Relaxed structures: Cmcm Fe3Al2Si4(001) on P-6m2 WC(10-10)

4 cells of Fe3Al2Si4(001) on 11 of WC(10-10), with [1-10] along [1-21-6]; the film is strained by +2.5% and +0.8% in the plane and −0.8% along its normal. The learned potential PET-MAD placed the film on the substrate, for up to three pairs of terminations. DFT then relaxed up to 6 Å on each side of the interface, with the rest of the substrate held and the rest of the film rigid, and the same atoms of each slab alone.

The strained slab of Cmcm Fe3Al2Si4(001) alone (24 Al, 36 Fe and 48 Si atoms), relaxed in r2SCAN+rVV10:
108
Lattice="-5.6658 2.9049 0 -8.4986 -11.6196 0 0 0 26.88" pbc="T T F"
Si -10.504 -6.64 6.629
Si -9.775 -3.012 6.62
Si -3.425 -2.281 6.63
Si -2.689 1.345 6.619
Si -8.751 -8.846 6.663
Si -8.04 -5.211 6.663
Si -7.334 -1.584 6.664
Si -0.958 -0.853 6.663
Al -13.224 -8.044 7.486
Al -6.851 -7.32 7.483
Al -6.141 -3.687 7.486
Al -5.435 -0.057 7.482
Fe -10.746 -8.479 7.803
Fe -10.036 -4.845 7.801
Fe -3.663 -4.122 7.802
Fe -2.954 -0.487 7.801
Si -9.988 -10.498 8.965
Fe -8.351 -8.924 9.035
Si -9.281 -6.866 8.962
Fe -7.644 -5.294 9.034
Si -8.572 -3.235 8.965
Si -2.199 -2.509 8.961
Fe -6.935 -1.662 9.035
Fe -6.227 1.969 9.034
Si -11.682 -6.456 9.073
Si -5.308 -5.731 9.065
Si -4.6 -2.099 9.074
Si -3.891 1.531 9.064
Fe -10.792 -8.486 10.236
Fe -10.084 -4.855 10.235
Fe -3.71 -4.129 10.235
Fe -3.002 -0.498 10.235
Al -13.318 -8.036 10.399
Al -6.944 -7.307 10.398
Al -6.236 -3.679 10.399
Al -5.528 -0.045 10.398
Si -8.753 -8.851 11.36
Si -8.045 -5.22 11.36
Si -7.336 -1.589 11.36
Si -0.963 -0.862 11.36
Si -10.777 -10.367 11.622
Si -10.068 -6.736 11.622
Si -9.361 -3.105 11.622
Si -2.986 -2.379 11.621
Al -11.902 -8.279 12.576
Al -5.528 -7.553 12.576
Al -4.819 -3.921 12.576
Al -4.111 -0.29 12.576
Fe -8.745 -10.726 12.732
Fe -8.037 -7.095 12.732
Fe -7.329 -3.464 12.732
Fe -6.62 0.167 12.732
Si -7.133 -9.137 13.967
Si -9.485 -8.721 13.957
Fe -10.486 -6.666 13.962
Si -6.424 -5.506 13.967
Si -8.777 -5.09 13.957
Fe -9.778 -3.035 13.962
Fe -3.404 -2.308 13.962
Si -5.716 -1.875 13.967
Si -8.069 -1.459 13.957
Si -1.695 -0.732 13.957
Fe -2.696 1.323 13.962
Si -5.008 1.756 13.967
Fe -8.747 -10.73 15.192
Fe -8.039 -7.099 15.192
Fe -7.33 -3.468 15.192
Fe -6.622 0.163 15.192
Al -11.897 -8.281 15.349
Al -11.189 -4.65 15.349
Al -4.815 -3.924 15.349
Al -4.107 -0.293 15.349
Si -10.802 -10.362 16.309
Si -10.094 -6.73 16.309
Si -9.385 -3.099 16.309
Si -3.011 -2.373 16.309
Si -8.774 -8.848 16.561
Si -8.066 -5.217 16.561
Si -7.358 -1.586 16.561
Si -0.984 -0.86 16.561
Al -13.313 -8.033 17.473
Al -6.939 -7.307 17.473
Al -6.23 -3.676 17.473
Al -5.522 -0.045 17.473
Fe -10.804 -8.479 17.633
Fe -10.096 -4.848 17.633
Fe -3.722 -4.122 17.633
Fe -3.013 -0.491 17.633
Fe -8.342 -8.926 18.832
Fe -7.634 -5.295 18.832
Fe -6.925 -1.663 18.832
Fe -6.217 1.968 18.832
Si -11.676 -6.447 18.922
Si -5.302 -5.721 18.922
Si -4.594 -2.09 18.922
Si -3.885 1.542 18.922
Si -9.979 -10.504 19.214
Si -9.271 -6.873 19.214
Si -8.563 -3.242 19.214
Si -2.189 -2.516 19.214
Fe -10.877 -8.464 19.93
Fe -10.168 -4.833 19.93
Fe -3.794 -4.107 19.93
Fe -3.086 -0.476 19.93
Al -13.27 -8.028 20.175
Al -6.896 -7.302 20.175
Al -6.188 -3.671 20.175
Al -5.48 -0.039 20.175
